Relaxed structures: Fm-3m KCl(110) on I-42d CuInSe2(101)

4 cells of KCl(110) on 3 of CuInSe2(101), with [1-11] along [1-3-1]; the film is strained by +4.0% and −1.7% in the plane and +0.4% along its normal. The learned potential PET-MAD placed the film on the substrate, for up to three pairs of terminations. DFT then relaxed up to 6 Å on each side of the interface, with the rest of the substrate held and the rest of the film rigid, and the same atoms of each slab alone.

The interface (36 Cl, 30 Cu, 30 In, 36 K and 60 Se atoms), relaxed in r2SCAN+rVV10:
192
Lattice="8.6791 6.4874 0 -8.6791 6.4874 0 0 0 60.48" pbc="T T F"
Se 1.609 2.059 7.854
Se -1.284 8.546 7.854
Se 4.502 8.546 7.854
Cu 0.001 0.68 8.628
Cu -2.892 7.167 8.628
Cu 2.894 7.167 8.628
Cu 0.295 3.376 9.222
Cu -2.598 9.863 9.222
Cu 3.188 9.863 9.222
Se -4.482 5.729 9.402
Se 1.304 5.729 9.402
Se 7.09 5.729 9.402
In -5.903 7.874 10.046
In -0.117 7.874 10.046
In 5.669 7.874 10.046
Se -1.355 3.284 10.86
Se -4.248 9.772 10.86
Se 1.538 9.772 10.86
In -2.915 5.309 11.45
In 2.871 5.309 11.45
In -0.022 11.796 11.45
Se -7.224 7.289 12.252
Se -1.438 7.289 12.252
Se 4.348 7.289 12.252
Cu 0 2.654 12.744
Cu -2.893 9.141 12.744
Cu 2.893 9.141 12.744
Se -4.514 4.598 13.391
Se 1.272 4.598 13.391
Se -1.621 11.085 13.391
Cu -5.786 6.542 14.039
Cu 0 6.542 14.039
Cu 5.786 6.542 14.039
Se -1.446 1.922 14.53
Se -4.34 8.409 14.53
Se 1.446 8.409 14.53
In -2.893 3.944 15.333
In 2.893 3.944 15.333
In 0 10.431 15.333
Se -7.058 5.888 15.981
Se -1.272 5.888 15.981
Se 4.514 5.888 15.981
In 0 1.345 16.628
In -2.893 7.833 16.628
In 2.893 7.833 16.628
Se -4.34 3.368 17.432
Se 1.446 3.368 17.432
Se -1.446 9.855 17.432
Cu -5.786 5.234 17.923
Cu 0 5.234 17.923
Cu 5.786 5.234 17.923
Se -4.514 7.178 18.57
Se 1.272 7.178 18.57
Se 7.058 7.178 18.57
Cu -2.893 2.635 19.217
Cu 2.893 2.635 19.217
Cu 0 9.123 19.217
Se -1.447 4.502 19.708
Se 4.34 4.502 19.708
Se 1.446 10.989 19.708
In 0 0.037 20.512
In -2.893 6.524 20.512
In 2.893 6.524 20.512
Se 1.621 1.981 21.16
Se -1.272 8.469 21.16
Se 4.514 8.469 21.16
In 0 3.926 21.807
In -2.893 10.413 21.807
In 2.893 10.413 21.807
Se -4.34 5.948 22.611
Se 1.447 5.948 22.611
Se 7.233 5.948 22.611
Cu -5.786 7.814 23.102
Cu 0 7.814 23.102
Cu 5.786 7.814 23.102
Se -1.621 3.271 23.749
Se 4.165 3.271 23.749
Se 1.272 9.759 23.749
Cu -2.893 5.216 24.396
Cu 2.893 5.216 24.396
Cu 0 11.703 24.396
Se -7.233 7.082 24.887
Se -1.446 7.082 24.887
Se 4.339 7.082 24.887
In 0 2.617 25.691
In -2.893 9.104 25.691
In 2.893 9.104 25.691
Se -4.165 4.561 26.338
Se 1.621 4.561 26.338
Se -1.272 11.049 26.338
In -5.786 6.506 26.986
In 0 6.506 26.986
In 5.786 6.506 26.986
Se -1.454 2.057 27.804
Se -4.332 8.507 27.805
Se 1.434 8.515 27.787
Cu -2.945 3.894 28.332
Cu 2.88 3.873 28.294
Cu -0.043 10.364 28.307
Se -1.616 5.845 28.882
Se 4.175 5.827 28.927
Se -7.475 5.881 28.855
Cu -0.012 1.347 29.621
Cu 2.767 7.66 29.612
Cu -2.994 7.694 29.654
Se 4.085 9.68 29.957
Se -1.462 9.538 30.072
Se 1.504 3.178 30.162
In 5.894 5.199 30.79
In 0.114 5.311 30.771
In -5.917 5.306 30.855
In -2.574 2.778 31.441
Se 7.454 7.143 31.585
Se -4.173 7.048 31.651
Se 1.703 7.125 31.699
In 3.172 2.697 32.143
In 0.075 9.083 32.152
Se -1.667 4.829 32.523
Se 1.082 11.336 32.748
Se 4.724 4.55 32.968
Cl -1.031 8.526 34.393
Cl 2.401 2.233 34.538
K 7.343 6.001 34.806
K 2.793 6.173 34.873
K -5.501 5.623 34.954
Cl 3.11 9.09 35.117
Cl -1.439 2.451 35.316
K -1.308 5.476 35.419
K -3.591 9.079 36.889
Cl 5.115 5.694 37.057
K 0.836 9.061 37.077
Cl 0.825 12.228 37.105
K 0.809 2.451 37.214
Cl 0.919 5.787 37.285
Cl -3.564 5.942 37.273
K 5.104 8.934 37.303
Cl 3.034 2.532 39.324
K 7.308 5.766 39.314
Cl -1.407 9.039 39.251
Cl -1.347 2.546 39.442
K -5.735 5.772 39.393
K -1.351 5.813 39.428
K 3.039 5.763 39.402
Cl 2.93 9.018 39.432
K 0.81 2.538 41.592
Cl -3.529 5.782 41.592
Cl 0.81 5.782 41.592
Cl 5.15 5.782 41.592
K -3.529 9.026 41.592
K 0.81 9.026 41.592
K 5.15 9.026 41.592
Cl 0.81 12.27 41.592
Cl -1.359 2.538 43.808
Cl 2.98 2.538 43.808
K -5.699 5.782 43.808
K -1.359 5.782 43.808
K 2.98 5.782 43.808
K 7.32 5.782 43.808
Cl -1.359 9.026 43.808
Cl 2.98 9.026 43.808
K 0.81 2.538 46.024
Cl -3.529 5.782 46.024
Cl 0.81 5.782 46.024
Cl 5.15 5.782 46.024
K -3.529 9.026 46.024
K 0.81 9.026 46.024
K 5.15 9.026 46.024
Cl 0.81 12.27 46.024
Cl -1.359 2.538 48.24
Cl 2.98 2.538 48.24
K -5.699 5.782 48.24
K -1.359 5.782 48.24
K 2.98 5.782 48.24
K 7.32 5.782 48.24
Cl -1.359 9.026 48.24
Cl 2.98 9.026 48.24
K 0.814 2.542 50.496
Cl -3.53 5.782 50.485
Cl 0.809 5.782 50.485
Cl 5.149 5.782 50.485
K -3.525 9.029 50.496
K 0.814 9.029 50.496
K 5.154 9.029 50.496
Cl 0.809 12.269 50.485
Cl -1.352 2.533 52.627
Cl 2.987 2.533 52.627
K -5.703 5.781 52.572
K -1.363 5.781 52.572
K 2.976 5.781 52.572
K 7.315 5.781 52.572
Cl -1.352 9.021 52.627
Cl 2.987 9.021 52.627

The strained slab of Fm-3m KCl(110) alone (36 Cl and 36 K atoms), relaxed in r2SCAN+rVV10:
72
Lattice="8.6791 6.4874 0 -8.6791 6.4874 0 0 0 30.72" pbc="T T F"
Cl -1.358 2.522 6.546
Cl 2.982 2.524 6.541
Cl -1.366 9.019 6.548
Cl 2.982 9.005 6.541
K -5.703 5.787 6.605
K -1.365 5.78 6.606
K 2.984 5.769 6.604
K 7.312 5.79 6.612
K 0.811 2.534 8.675
Cl -3.535 5.774 8.702
Cl 0.81 5.778 8.697
Cl 5.144 5.776 8.706
K -3.534 9.014 8.682
K 0.809 9.023 8.667
K 5.143 9.011 8.675
Cl 0.81 12.264 8.701
Cl -1.361 2.534 10.931
Cl 2.977 2.535 10.932
K -5.698 5.787 10.947
K -1.356 5.771 10.943
K 2.976 5.791 10.941
K 7.319 5.776 10.944
Cl -1.358 9.015 10.934
Cl 2.972 9.023 10.928
K 0.808 2.535 13.144
Cl -3.532 5.779 13.144
Cl 0.808 5.779 13.144
Cl 5.147 5.779 13.144
K -3.532 9.023 13.144
K 0.808 9.023 13.144
K 5.147 9.023 13.144
Cl 0.808 12.266 13.144
Cl -1.362 2.535 15.36
Cl 2.977 2.535 15.36
K -5.701 5.779 15.36
K -1.362 5.779 15.36
K 2.977 5.779 15.36
K 7.317 5.779 15.36
Cl -1.362 9.023 15.36
Cl 2.978 9.023 15.36
K 0.808 2.535 17.576
Cl -3.532 5.779 17.576
Cl 0.808 5.779 17.576
Cl 5.147 5.779 17.576
K -3.532 9.023 17.576
K 0.808 9.023 17.576
K 5.147 9.023 17.576
Cl 0.808 12.266 17.576
Cl -1.362 2.535 19.792
Cl 2.977 2.535 19.792
K -5.701 5.779 19.792
K -1.362 5.779 19.792
K 2.977 5.779 19.792
K 7.317 5.779 19.792
Cl -1.362 9.023 19.792
Cl 2.978 9.023 19.792
K 0.812 2.539 22.049
Cl -3.533 5.779 22.037
Cl 0.807 5.779 22.037
Cl 5.146 5.779 22.037
K -3.528 9.026 22.049
K 0.812 9.026 22.049
K 5.151 9.026 22.049
Cl 0.807 12.266 22.037
K -5.706 5.778 24.124
K -1.366 5.778 24.124
K 2.973 5.778 24.124
K 7.313 5.778 24.124
Cl -1.355 2.53 24.179
Cl 2.985 2.53 24.179
Cl -1.355 9.018 24.179
Cl 2.985 9.018 24.179

The interface (36 Cl, 30 Cu, 30 In, 36 K and 60 Se atoms), relaxed in r2SCAN+rVV10:
192
Lattice="8.6791 6.4874 0 -8.6791 6.4874 0 0 0 60.48" pbc="T T F"
Se -4.401 5.8 7.821
Se 1.385 5.8 7.821
Se 7.171 5.8 7.821
Se -1.185 3.359 8.989
Se -4.078 9.846 8.989
Se 1.708 9.846 8.989
In -5.349 7.661 9.197
In 0.437 7.661 9.197
In 6.223 7.661 9.197
In -2.87 5.156 9.764
In 2.916 5.156 9.764
In 0.023 11.643 9.764
Se -7.359 7.267 10.725
Se -1.573 7.267 10.725
Se 4.214 7.267 10.725
Cu -0.144 2.715 11.046
Cu -3.037 9.202 11.046
Cu 2.749 9.202 11.046
Se -4.494 4.567 11.759
Se 1.292 4.567 11.759
Se -1.601 11.055 11.759
Cu -5.768 6.517 12.388
Cu 0.018 6.517 12.388
Cu 5.804 6.517 12.388
Se -1.458 1.921 12.916
Se -4.351 8.408 12.916
Se 1.434 8.408 12.916
In -2.893 3.944 13.71
In 2.893 3.944 13.71
In 0 10.431 13.71
Se -7.058 5.888 14.358
Se -1.272 5.888 14.358
Se 4.514 5.888 14.358
In 0 1.345 15.005
In -2.893 7.833 15.005
In 2.893 7.833 15.005
Se -4.34 3.368 15.809
Se 1.446 3.368 15.809
Se -1.446 9.855 15.809
Cu -5.786 5.234 16.3
Cu 0 5.234 16.3
Cu 5.786 5.234 16.3
Se -4.514 7.178 16.947
Se 1.272 7.178 16.947
Se 7.058 7.178 16.947
Cu -2.893 2.635 17.594
Cu 2.893 2.635 17.594
Cu 0 9.123 17.594
Se -1.447 4.502 18.085
Se 4.34 4.502 18.085
Se 1.446 10.989 18.085
In 0 0.037 18.889
In -2.893 6.524 18.889
In 2.893 6.524 18.889
Se 1.621 1.981 19.537
Se -1.272 8.469 19.537
Se 4.514 8.469 19.537
In 0 3.926 20.184
In -2.893 10.413 20.184
In 2.893 10.413 20.184
Se -4.34 5.948 20.988
Se 1.447 5.948 20.988
Se 7.233 5.948 20.988
Cu -5.786 7.814 21.479
Cu 0 7.814 21.479
Cu 5.786 7.814 21.479
Se -1.621 3.271 22.126
Se 4.165 3.271 22.126
Se 1.272 9.759 22.126
Cu -2.893 5.216 22.773
Cu 2.893 5.216 22.773
Cu 0 11.703 22.773
Se -7.233 7.082 23.264
Se -1.446 7.082 23.264
Se 4.339 7.082 23.264
In 0 2.617 24.068
In -2.893 9.104 24.068
In 2.893 9.104 24.068
Se -4.165 4.561 24.715
Se 1.621 4.561 24.715
Se -1.272 11.049 24.715
In -5.786 6.506 25.363
In 0 6.506 25.363
In 5.786 6.506 25.363
Se -1.446 2.041 26.166
Se -4.339 8.528 26.166
Se 1.447 8.528 26.166
Cu -2.893 3.907 26.657
Cu 2.893 3.907 26.657
Cu 0 10.395 26.657
Se -7.407 5.852 27.305
Se -1.621 5.852 27.305
Se 4.165 5.851 27.305
Cu -2.879 7.801 27.93
Cu 2.912 7.812 27.943
Cu -0.007 1.305 27.962
Se 1.45 3.169 28.423
Se -1.453 9.673 28.426
Se 4.362 9.664 28.467
In -5.763 5.193 29.22
In 5.786 5.193 29.238
In -0.058 5.117 29.275
Se 1.54 7.118 29.805
Se -4.131 7.141 29.873
Se 7.265 7.245 29.852
In 2.912 2.602 30.508
In -0.038 9.082 30.536
In -3.053 2.644 30.714
Cu 0.35 0.299 31.26
Se 1.386 11.163 31.266
Se 4.362 4.626 31.359
Cu 3.213 6.688 31.356
Cu -2.401 6.777 31.409
Se -1.421 4.609 31.476
Se 1.534 1.853 32.495
Se -1.283 8.394 32.671
Se 4.098 8.396 32.652
Cu -2.797 10.141 32.85
Cu 0.251 3.783 32.879
Cu 2.563 10.081 32.989
K 1.281 7.452 34.782
Cl 1.067 4.43 34.93
Cl 5.644 4.396 35.007
K -3.104 7.199 35.004
Cl 1.496 10.572 34.963
K 5.77 7.566 35.139
Cl -2.997 4.199 35.17
K -7.374 7.12 35.258
K 3.405 4.216 37.08
Cl -0.859 7.458 37.142
K -0.85 10.594 37.145
K -5.141 4.1 37.247
Cl -5.179 7.447 37.242
Cl 3.441 7.407 37.153
Cl -0.827 0.9 37.315
K -0.871 4.233 37.25
Cl 1.331 4.187 39.416
K -3.005 7.442 39.412
K 1.305 7.424 39.384
K 5.62 7.401 39.423
Cl -3.046 10.664 39.368
Cl 1.304 10.674 39.401
Cl -3.022 4.176 39.471
K -7.344 7.432 39.472
Cl -0.856 0.939 41.631
K -5.196 4.183 41.631
K -0.856 4.183 41.631
K 3.484 4.183 41.631
Cl -5.195 7.426 41.631
Cl -0.856 7.426 41.631
Cl 3.484 7.426 41.631
K -0.856 10.67 41.631
Cl -3.026 4.183 43.847
Cl 1.314 4.183 43.847
K -7.365 7.426 43.847
K -3.026 7.426 43.847
K 1.314 7.426 43.847
K 5.653 7.426 43.847
Cl -3.026 10.67 43.847
Cl 1.314 10.67 43.847
Cl -0.856 0.939 46.063
K -5.196 4.183 46.063
K -0.856 4.183 46.063
K 3.484 4.183 46.063
Cl -5.195 7.426 46.063
Cl -0.856 7.426 46.063
Cl 3.484 7.426 46.063
K -0.856 10.67 46.063
Cl -3.026 4.183 48.279
Cl 1.314 4.183 48.279
K -7.365 7.426 48.279
K -3.026 7.426 48.279
K 1.314 7.426 48.279
K 5.653 7.426 48.279
Cl -3.026 10.67 48.279
Cl 1.314 10.67 48.279
Cl -0.857 0.938 50.524
K -5.191 4.186 50.535
K -0.852 4.186 50.535
K 3.488 4.186 50.535
Cl -5.197 7.426 50.524
Cl -0.857 7.426 50.524
Cl 3.482 7.426 50.524
K -0.852 10.673 50.535
K -7.369 7.425 52.611
K -3.03 7.425 52.611
K 1.31 7.425 52.611
K 5.649 7.425 52.611
Cl -3.018 4.178 52.666
Cl 1.321 4.178 52.666
Cl -3.018 10.665 52.666
Cl 1.321 10.665 52.666
